Relaxed structures: P63/mmc SrIn2P2(0001) on P42/nmc Zn3P2(101)

8 cells of SrIn2P2(0001) on 1 of Zn3P2(101), with [11-20] along [010]; the film is strained by −2.7% and −2.7% in the plane and +1.8% along its normal. The learned potential PET-MAD placed the film on the substrate, for up to three pairs of terminations. DFT then relaxed up to 6 Å on each side of the interface, with the rest of the substrate held and the rest of the film rigid, and the same atoms of each slab alone.

The interface (48 In, 112 P, 24 Sr and 96 Zn atoms), relaxed in r2SCAN+rVV10:
280
Lattice="7.9961 0 0 0 13.848 0 0 0 64.8" pbc="T T F"
Zn 3.99 0.078 6.765
Zn 2.076 3.5 6.98
Zn 5.915 3.505 6.992
Zn 7.989 7.026 7.109
Zn 2.036 10.293 7.132
Zn 5.957 10.292 7.13
P 3.995 2.299 7.19
P 7.993 2.301 7.164
Zn 3.992 6.855 7.181
P 2.079 12.667 7.244
P 5.908 12.666 7.232
P 1.933 5.781 7.309
P 6.049 5.785 7.312
P 3.997 9.169 7.344
P 7.995 9.306 7.322
Zn 7.989 12.013 8.303
Zn 1.447 0.809 8.397
Zn 6.541 0.803 8.393
Zn 0.007 4.313 8.44
Zn 3.998 11.918 8.515
Zn 4 2.48 9.561
Zn 2.255 5.923 9.674
Zn 5.741 5.92 9.678
Zn 3.998 8.908 9.692
Zn 7.994 9.009 9.656
P 2.04 1.19 10.644
P 5.956 1.19 10.644
P 3.993 4.599 10.591
P 0 11.59 10.615
P 7.993 4.655 10.677
P 1.964 8.093 10.675
P 6.028 8.093 10.675
P 3.998 11.498 10.77
Zn 0.001 0.025 11.189
Zn 3.998 13.799 11.21
Zn 1.973 10.582 11.311
Zn 6.023 10.582 11.311
Zn 1.739 3.373 11.512
Zn 6.257 3.373 11.512
Zn 0 6.738 11.612
Zn 3.998 4.797 12.922
Zn 2.259 8.162 13.022
Zn 5.737 8.162 13.022
Zn 2.025 0.953 13.223
Zn 5.971 0.953 13.223
Zn 3.998 11.52 13.416
Zn 0 11.601 13.357
P 0 0.041 13.869
P 2.03 3.442 13.874
P 5.967 3.442 13.874
P 0 6.89 13.921
P 3.998 6.879 13.93
P 1.969 10.366 13.874
P 6.028 10.366 13.874
P 3.998 13.814 13.921
Zn 0 2.626 14.809
Zn 1.738 5.599 14.835
Zn 6.259 5.599 14.835
Zn 0 9.017 14.834
Zn 3.998 2.542 14.866
Zn 3.998 7.135 16.228
Zn 2.261 10.553 16.228
Zn 5.736 10.553 16.228
Zn 0 13.609 16.196
Zn 3.998 13.526 16.253
P 0 2.337 17.141
P 0 9.273 17.133
P 3.998 9.261 17.141
P 3.998 2.263 17.194
P 2.03 5.786 17.188
P 5.967 5.786 17.188
P 1.969 12.71 17.188
P 6.028 12.71 17.188
Zn 0 4.632 17.646
Zn 3.998 4.551 17.706
Zn 1.973 1.351 17.839
Zn 6.023 1.351 17.839
Zn 1.739 7.99 18.041
Zn 6.257 7.99 18.041
Zn 0 11.355 18.141
Zn 3.998 9.414 19.45
Zn 2.259 12.779 19.55
Zn 5.737 12.779 19.55
Zn 2.025 5.57 19.752
Zn 5.971 5.57 19.752
Zn 3.998 2.289 19.945
Zn 0 2.37 19.885
P 1.969 1.135 20.403
P 6.028 1.135 20.403
P 3.998 4.583 20.45
P 0 4.658 20.397
P 2.03 8.059 20.403
P 5.967 8.059 20.403
P 0 11.508 20.45
P 3.998 11.496 20.458
Zn 0 7.243 21.338
Zn 3.998 7.16 21.395
Zn 1.738 10.216 21.363
Zn 6.259 10.216 21.363
Zn 0 13.634 21.363
Zn 0 4.378 22.725
Zn 2.261 1.322 22.756
Zn 5.736 1.322 22.756
Zn 3.998 4.295 22.782
Zn 3.998 11.752 22.757
P 0 0.042 23.661
P 3.998 0.03 23.67
P 1.969 3.479 23.717
P 6.028 3.479 23.717
P 3.998 6.88 23.722
P 0 6.955 23.67
P 2.03 10.403 23.717
P 5.967 10.403 23.717
Zn 0 9.249 24.175
Zn 3.998 9.168 24.234
Zn 1.973 5.968 24.368
Zn 6.023 5.968 24.368
Zn 1.739 12.607 24.569
Zn 6.257 12.607 24.569
Zn 0 2.124 24.669
Zn 3.998 0.183 25.979
Zn 2.259 3.548 26.079
Zn 5.737 3.548 26.079
Zn 1.997 10.187 26.306
Zn 3.981 6.919 26.435
Zn 5.938 10.216 26.373
Zn 7.989 6.929 26.484
P 7.958 9.209 26.871
P 2.031 12.658 26.914
P 5.964 12.671 26.913
P 0 2.306 26.97
P 3.997 2.268 26.973
P 1.988 5.73 26.998
P 5.984 5.732 27.004
P 3.965 9.18 27.025
Zn 1.74 0.995 27.86
Zn 6.242 1.016 27.866
Zn 7.98 4.423 27.921
Zn 3.996 11.855 27.971
Zn 7.995 12.092 27.961
Zn 0.324 9.268 29.141
Zn 3.957 2.424 29.286
Zn 5.456 5.922 29.321
Zn 2.297 5.922 29.387
Zn 3.897 9.008 29.374
P 1.993 1.044 30.181
P 5.971 1.098 30.184
P 7.954 11.432 30.194
P 7.956 4.696 30.261
P 4.049 11.452 30.262
P 3.919 4.501 30.482
P 1.868 8.049 30.464
Zn 1.774 3.29 30.748
Zn 4 13.77 30.726
Zn 7.96 13.798 30.74
Zn 6.095 3.356 30.77
Zn 7.759 6.983 30.759
P 5.55 7.874 30.754
Zn 6.003 10.309 30.811
Zn 2.014 10.534 30.832
In 4.383 7.102 33.063
In 0.179 0.056 33.33
In 2.231 3.545 33.332
In 4.175 0.046 33.354
In 6.188 3.526 33.375
In 0.279 7.017 33.368
In 2.201 10.442 33.423
In 6.182 10.477 33.401
P 2.373 5.92 34.325
P 0.214 2.396 34.515
P 4.185 2.378 34.522
P 6.222 5.871 34.457
P 0.195 9.292 34.542
P 4.201 9.259 34.53
P 2.175 12.765 34.551
P 6.174 12.779 34.556
Sr 0.235 4.711 36.431
Sr 2.195 1.216 36.496
Sr 6.199 1.229 36.491
Sr 4.217 4.689 36.47
Sr 2.203 8.139 36.5
Sr 6.188 8.142 36.502
Sr 0.186 11.611 36.502
Sr 4.186 11.591 36.485
P 0.204 0.066 38.469
P 4.203 0.066 38.469
P 2.204 3.528 38.469
P 6.202 3.528 38.469
P 0.204 6.99 38.469
P 4.203 6.99 38.469
P 2.204 10.452 38.469
P 6.202 10.452 38.469
In 0.204 2.375 39.642
In 4.202 2.375 39.642
In 2.203 5.837 39.642
In 6.201 5.837 39.642
In 0.204 9.299 39.642
In 4.202 9.299 39.642
In 2.203 12.761 39.642
In 6.201 12.761 39.642
In 0.204 2.378 42.418
In 4.202 2.378 42.418
In 2.204 5.84 42.418
In 6.202 5.84 42.418
In 0.204 9.302 42.418
In 4.202 9.302 42.418
In 2.204 12.764 42.418
In 6.202 12.764 42.418
P 0.205 0.07 43.592
P 4.203 0.07 43.592
P 2.204 3.532 43.592
P 6.202 3.532 43.592
P 0.205 6.994 43.592
P 4.203 6.994 43.592
P 2.204 10.456 43.592
P 6.202 10.456 43.592
Sr 2.204 1.222 45.579
Sr 6.202 1.222 45.579
Sr 0.205 4.684 45.579
Sr 4.203 4.684 45.579
Sr 2.204 8.146 45.579
Sr 6.202 8.146 45.579
Sr 0.205 11.608 45.579
Sr 4.203 11.608 45.579
P 0.205 2.379 47.568
P 4.203 2.379 47.568
P 2.204 5.841 47.568
P 6.202 5.841 47.568
P 0.205 9.303 47.568
P 4.203 9.303 47.568
P 2.204 12.765 47.568
P 6.202 12.765 47.568
In 0.206 0.07 48.742
In 4.204 0.07 48.742
In 2.205 3.532 48.742
In 6.203 3.532 48.742
In 0.206 6.994 48.742
In 4.204 6.994 48.742
In 2.205 10.456 48.742
In 6.203 10.456 48.742
In 0.205 0.066 51.521
In 4.203 0.066 51.521
In 2.204 3.528 51.521
In 6.202 3.528 51.521
In 0.205 6.99 51.521
In 4.203 6.99 51.521
In 2.204 10.452 51.521
In 6.202 10.452 51.521
P 0.205 2.374 52.695
P 4.203 2.374 52.695
P 2.204 5.837 52.695
P 6.202 5.837 52.695
P 0.205 9.299 52.695
P 4.203 9.299 52.695
P 2.204 12.761 52.695
P 6.202 12.761 52.695
Sr 2.203 1.221 54.727
Sr 6.201 1.221 54.727
Sr 0.204 4.683 54.727
Sr 4.202 4.683 54.727
Sr 2.203 8.145 54.727
Sr 6.201 8.145 54.727
Sr 0.204 11.607 54.727
Sr 4.202 11.607 54.727
P 0.204 0.068 56.681
P 4.202 0.068 56.681
P 2.203 3.53 56.681
P 6.201 3.53 56.681
P 0.204 6.992 56.681
P 4.202 6.992 56.681
P 2.203 10.454 56.681
P 6.201 10.454 56.681
In 0.203 2.374 57.931
In 4.201 2.374 57.931
In 2.202 5.836 57.931
In 6.2 5.836 57.931
In 0.203 9.298 57.931
In 4.201 9.298 57.931
In 2.202 12.76 57.931
In 6.2 12.76 57.931

The strained slab of P63/mmc SrIn2P2(0001) alone (48 In, 48 P and 24 Sr atoms), relaxed in r2SCAN+rVV10:
120
Lattice="7.9961 0 0 0 13.848 0 0 0 38.4" pbc="T T F"
In 4.365 0.16 6.607
In 5.961 3.622 6.608
In 4.365 7.083 6.608
In 5.959 10.546 6.607
In 2.174 3.457 7.692
In 0.155 6.92 7.693
In 2.173 10.381 7.691
In 0.155 13.844 7.693
P 7.989 2.422 8.194
P 2.336 5.885 8.193
P 7.987 9.348 8.192
P 2.337 12.809 8.193
P 4.209 2.327 8.385
P 6.117 5.789 8.386
P 4.208 9.251 8.386
P 6.116 12.714 8.385
Sr 6.113 1.214 10.332
Sr 4.212 4.676 10.332
Sr 6.113 8.138 10.332
Sr 4.212 11.6 10.332
Sr 2.204 1.173 10.38
Sr 0.125 4.635 10.381
Sr 2.204 8.097 10.381
Sr 0.125 11.559 10.381
P 0.165 0.039 12.333
P 4.163 0.039 12.333
P 2.164 3.501 12.333
P 6.162 3.501 12.333
P 0.165 6.963 12.333
P 4.163 6.963 12.333
P 2.164 10.425 12.333
P 6.162 10.425 12.333
In 0.165 2.347 13.506
In 4.163 2.347 13.506
In 2.164 5.809 13.506
In 6.162 5.809 13.506
In 0.165 9.271 13.506
In 4.163 9.271 13.506
In 2.164 12.733 13.506
In 6.162 12.733 13.506
In 0.165 2.351 16.283
In 4.163 2.351 16.283
In 2.164 5.813 16.283
In 6.162 5.813 16.283
In 0.165 9.275 16.283
In 4.163 9.275 16.283
In 2.164 12.737 16.283
In 6.162 12.737 16.283
P 0.166 0.042 17.456
P 4.164 0.042 17.456
P 2.164 3.504 17.456
P 6.163 3.504 17.456
P 0.166 6.967 17.456
P 4.164 6.967 17.456
P 2.164 10.428 17.456
P 6.163 10.428 17.456
Sr 2.165 1.194 19.443
Sr 6.163 1.194 19.443
Sr 0.166 4.656 19.443
Sr 4.164 4.656 19.443
Sr 2.165 8.118 19.443
Sr 6.163 8.118 19.443
Sr 0.166 11.58 19.443
Sr 4.164 11.58 19.443
P 0.166 2.351 21.432
P 4.164 2.351 21.432
P 2.165 5.813 21.432
P 6.163 5.813 21.432
P 0.166 9.275 21.432
P 4.164 9.275 21.432
P 2.165 12.737 21.432
P 6.163 12.737 21.432
In 0.166 0.043 22.606
In 4.165 0.043 22.606
In 2.166 3.505 22.606
In 6.164 3.505 22.606
In 0.166 6.967 22.606
In 4.165 6.967 22.606
In 2.166 10.429 22.606
In 6.164 10.429 22.606
In 0.166 0.039 25.385
In 4.164 0.039 25.385
In 2.165 3.501 25.385
In 6.163 3.501 25.385
In 0.166 6.963 25.385
In 4.164 6.963 25.385
In 2.165 10.425 25.385
In 6.163 10.425 25.385
P 0.166 2.347 26.56
P 4.164 2.347 26.56
P 2.165 5.809 26.56
P 6.163 5.809 26.56
P 0.166 9.271 26.56
P 4.164 9.271 26.56
P 2.165 12.733 26.56
P 6.163 12.733 26.56
Sr 2.164 1.194 28.591
Sr 6.162 1.194 28.591
Sr 0.165 4.656 28.591
Sr 4.163 4.656 28.591
Sr 2.164 8.118 28.591
Sr 6.162 8.118 28.591
Sr 0.165 11.58 28.591
Sr 4.163 11.58 28.591
P 0.165 0.041 30.546
P 4.163 0.041 30.546
P 2.164 3.503 30.546
P 6.162 3.503 30.546
P 0.165 6.965 30.546
P 4.163 6.965 30.546
P 2.164 10.427 30.546
P 6.162 10.427 30.546
In 0.163 2.347 31.795
In 4.161 2.347 31.795
In 2.162 5.809 31.795
In 6.16 5.809 31.795
In 0.163 9.271 31.795
In 4.161 9.271 31.795
In 2.162 12.733 31.795
In 6.16 12.733 31.795

The interface (48 In, 112 P, 24 Sr and 96 Zn atoms), relaxed in r2SCAN+rVV10:
280
Lattice="7.9961 0 0 0 13.848 0 0 0 64.8" pbc="T T F"
Zn 3.99 2.341 6.833
Zn 7.989 0.063 7.033
Zn 2.095 5.818 6.959
Zn 5.899 5.82 6.972
Zn 7.99 9.309 6.982
P 7.994 4.665 7.138
P 3.995 4.592 7.178
Zn 3.993 9.12 7.166
P 1.929 8.082 7.336
P 6.055 8.087 7.341
P 3.996 11.482 7.325
P 2.009 1.184 7.406
P 5.972 1.184 7.404
P 7.995 11.6 7.383
Zn 3.988 13.731 7.947
Zn 1.484 3.262 8.403
Zn 6.51 3.259 8.4
Zn 2.007 11.125 8.401
Zn 5.986 11.123 8.4
Zn 0.009 6.584 8.514
Zn 4.001 4.733 9.583
Zn 2.256 8.154 9.745
Zn 1.996 0.828 9.836
Zn 5.997 0.828 9.833
Zn 5.741 8.148 9.751
Zn 7.988 11.659 10.126
Zn 3.994 11.535 10.263
P 3.991 6.839 10.646
P 7.994 0.072 10.684
P 2.037 3.471 10.662
P 5.958 3.473 10.662
P 1.956 10.328 10.674
P 6.027 10.327 10.674
P 3.997 13.847 10.7
P 7.992 6.903 10.75
Zn 3.998 2.542 11.639
Zn 0 2.626 11.583
Zn 1.738 5.599 11.608
Zn 6.259 5.599 11.608
Zn 0 9.017 11.608
Zn 3.998 7.135 13.002
Zn 2.261 10.553 13.001
Zn 5.736 10.553 13.001
Zn 3.998 13.526 13.027
Zn 0 13.609 12.97
P 0 2.337 13.915
P 0 9.273 13.906
P 3.998 9.261 13.915
P 3.998 2.263 13.967
P 2.03 5.786 13.962
P 5.967 5.786 13.962
P 1.969 12.71 13.962
P 6.028 12.71 13.962
Zn 0 4.632 14.42
Zn 3.998 4.551 14.479
Zn 1.973 1.351 14.613
Zn 6.023 1.351 14.613
Zn 1.739 7.99 14.814
Zn 6.257 7.99 14.814
Zn 0 11.355 14.914
Zn 3.998 9.414 16.224
Zn 2.259 12.779 16.324
Zn 5.737 12.779 16.324
Zn 2.025 5.57 16.525
Zn 5.971 5.57 16.525
Zn 3.998 2.289 16.718
Zn 0 2.37 16.658
P 1.969 1.135 17.176
P 6.028 1.135 17.176
P 3.998 4.583 17.223
P 0 4.658 17.171
P 2.03 8.059 17.176
P 5.967 8.059 17.176
P 0 11.508 17.223
P 3.998 11.496 17.231
Zn 0 7.243 18.111
Zn 1.738 10.216 18.137
Zn 6.259 10.216 18.137
Zn 0 13.634 18.136
Zn 3.998 7.16 18.168
Zn 2.261 1.322 19.53
Zn 5.736 1.322 19.53
Zn 0 4.378 19.498
Zn 3.998 11.752 19.53
Zn 3.998 4.295 19.555
P 0 0.042 20.435
P 3.998 0.03 20.443
P 0 6.955 20.443
P 1.969 3.479 20.49
P 6.028 3.479 20.49
P 3.998 6.88 20.496
P 2.03 10.403 20.49
P 5.967 10.403 20.49
Zn 0 9.249 20.948
Zn 3.998 9.168 21.008
Zn 1.973 5.968 21.141
Zn 6.023 5.968 21.141
Zn 1.739 12.607 21.343
Zn 6.257 12.607 21.343
Zn 0 2.124 21.443
Zn 3.998 0.183 22.752
Zn 2.259 3.548 22.852
Zn 5.737 3.548 22.852
Zn 2.025 10.187 23.053
Zn 5.971 10.187 23.053
Zn 3.998 6.906 23.246
Zn 0 6.987 23.187
P 1.969 5.752 23.704
P 6.028 5.752 23.704
P 0 9.275 23.699
P 2.03 12.676 23.704
P 5.967 12.676 23.704
P 0 2.276 23.752
P 3.998 2.265 23.76
P 3.998 9.2 23.752
Zn 0 11.86 24.64
Zn 1.738 0.985 24.665
Zn 6.259 0.985 24.665
Zn 0 4.403 24.665
Zn 3.998 11.777 24.696
Zn 0 8.995 26.027
Zn 3.998 2.521 26.058
Zn 2.261 5.939 26.058
Zn 5.736 5.939 26.058
Zn 3.998 8.912 26.083
P 7.992 4.656 26.928
P 3.997 4.644 26.951
P 1.987 8.096 27.027
P 6.006 8.076 26.98
P 0.063 11.509 26.993
P 4.005 11.459 27
P 2.108 1.128 27.11
P 6.046 1.123 27.095
Zn 0.084 13.802 27.235
Zn 4.094 13.717 27.404
Zn 1.715 3.362 27.789
Zn 6.215 3.392 27.77
Zn 7.957 6.777 27.85
Zn 2.035 10.604 27.842
Zn 6.035 10.779 27.821
Zn 3.983 4.859 29.244
Zn 5.676 8.193 29.318
Zn 2.346 8.149 29.371
Zn 6.348 0.82 29.736
Zn 2.345 0.863 29.703
P 5.957 3.42 30.11
P 2.005 3.451 30.099
P 6.066 10.403 30.134
Zn 0.14 11.577 30.072
P 0.027 6.912 30.158
Zn 4.069 11.551 30.291
P 4.049 6.862 30.469
P 2.142 10.242 30.509
P 0.43 13.826 30.663
P 4.408 13.829 30.683
Zn 6.195 5.639 30.854
Zn 1.91 5.707 30.931
Zn 3.994 2.487 31.007
Zn 0.016 2.611 30.998
Zn 7.89 9.049 31.027
In 3.225 9.65 33.092
In 5.203 13.239 33.188
In 1.168 13.263 33.172
In 5.399 6.173 33.339
In 1.471 6.155 33.443
In 7.382 9.586 33.408
In 3.443 2.714 33.469
In 7.438 2.717 33.473
P 3.201 11.997 34.21
P 7.225 12.009 34.313
P 5.249 8.533 34.384
P 1.437 1.527 34.619
P 5.442 1.517 34.615
P 3.476 5.023 34.61
P 7.423 5.056 34.569
P 1.444 8.493 34.581
Sr 1.353 10.815 36.428
Sr 5.338 10.803 36.394
Sr 3.425 0.379 36.506
Sr 7.423 0.382 36.523
Sr 5.438 3.842 36.526
Sr 1.43 3.855 36.513
Sr 3.408 7.32 36.535
Sr 7.376 7.353 36.471
P 3.401 2.703 38.465
P 7.399 2.703 38.465
P 1.402 6.165 38.465
P 5.4 6.165 38.465
P 3.401 9.627 38.465
P 7.399 9.627 38.465
P 1.402 13.089 38.465
P 5.4 13.089 38.465
In 1.402 1.55 39.638
In 5.4 1.55 39.638
In 3.401 5.011 39.638
In 7.399 5.011 39.638
In 1.402 8.473 39.638
In 5.4 8.473 39.638
In 3.401 11.935 39.638
In 7.399 11.935 39.638
In 1.402 1.553 42.415
In 5.4 1.553 42.415
In 3.401 5.015 42.415
In 7.399 5.015 42.415
In 1.402 8.477 42.415
In 5.4 8.477 42.415
In 3.401 11.939 42.415
In 7.399 11.939 42.415
P 3.401 2.707 43.588
P 7.399 2.707 43.588
P 1.402 6.169 43.588
P 5.4 6.169 43.588
P 3.401 9.631 43.588
P 7.399 9.631 43.588
P 1.402 13.093 43.588
P 5.4 13.093 43.588
Sr 3.402 0.396 45.575
Sr 7.399 0.396 45.575
Sr 1.403 3.859 45.575
Sr 5.401 3.859 45.575
Sr 3.402 7.321 45.575
Sr 7.399 7.321 45.575
Sr 1.403 10.783 45.575
Sr 5.401 10.783 45.575
P 1.403 1.554 47.564
P 5.401 1.554 47.564
P 3.402 5.016 47.564
P 7.4 5.016 47.564
P 1.403 8.477 47.564
P 5.401 8.477 47.564
P 3.402 11.94 47.564
P 7.4 11.94 47.564
In 3.402 2.707 48.738
In 7.4 2.707 48.738
In 1.403 6.169 48.738
In 5.401 6.169 48.738
In 3.402 9.631 48.738
In 7.4 9.631 48.738
In 1.403 13.093 48.738
In 5.401 13.093 48.738
In 3.402 2.703 51.517
In 7.4 2.703 51.517
In 1.403 6.165 51.517
In 5.401 6.165 51.517
In 3.402 9.627 51.517
In 7.4 9.627 51.517
In 1.403 13.089 51.517
In 5.401 13.089 51.517
P 1.403 1.549 52.691
P 5.401 1.549 52.691
P 3.402 5.011 52.691
P 7.4 5.011 52.691
P 1.403 8.473 52.691
P 5.401 8.473 52.691
P 3.402 11.935 52.691
P 7.4 11.935 52.691
Sr 3.401 0.396 54.723
Sr 7.399 0.396 54.723
Sr 1.402 3.858 54.723
Sr 5.4 3.858 54.723
Sr 3.401 7.32 54.723
Sr 7.399 7.32 54.723
Sr 1.402 10.782 54.723
Sr 5.4 10.782 54.723
P 3.4 2.705 56.677
P 7.398 2.705 56.677
P 1.401 6.167 56.677
P 5.399 6.167 56.677
P 3.4 9.629 56.677
P 7.398 9.629 56.677
P 1.401 13.091 56.677
P 5.399 13.091 56.677
In 1.4 1.549 57.927
In 5.398 1.549 57.927
In 3.399 5.011 57.927
In 7.397 5.011 57.927
In 1.4 8.473 57.927
In 5.398 8.473 57.927
In 3.399 11.935 57.927
In 7.397 11.935 57.927
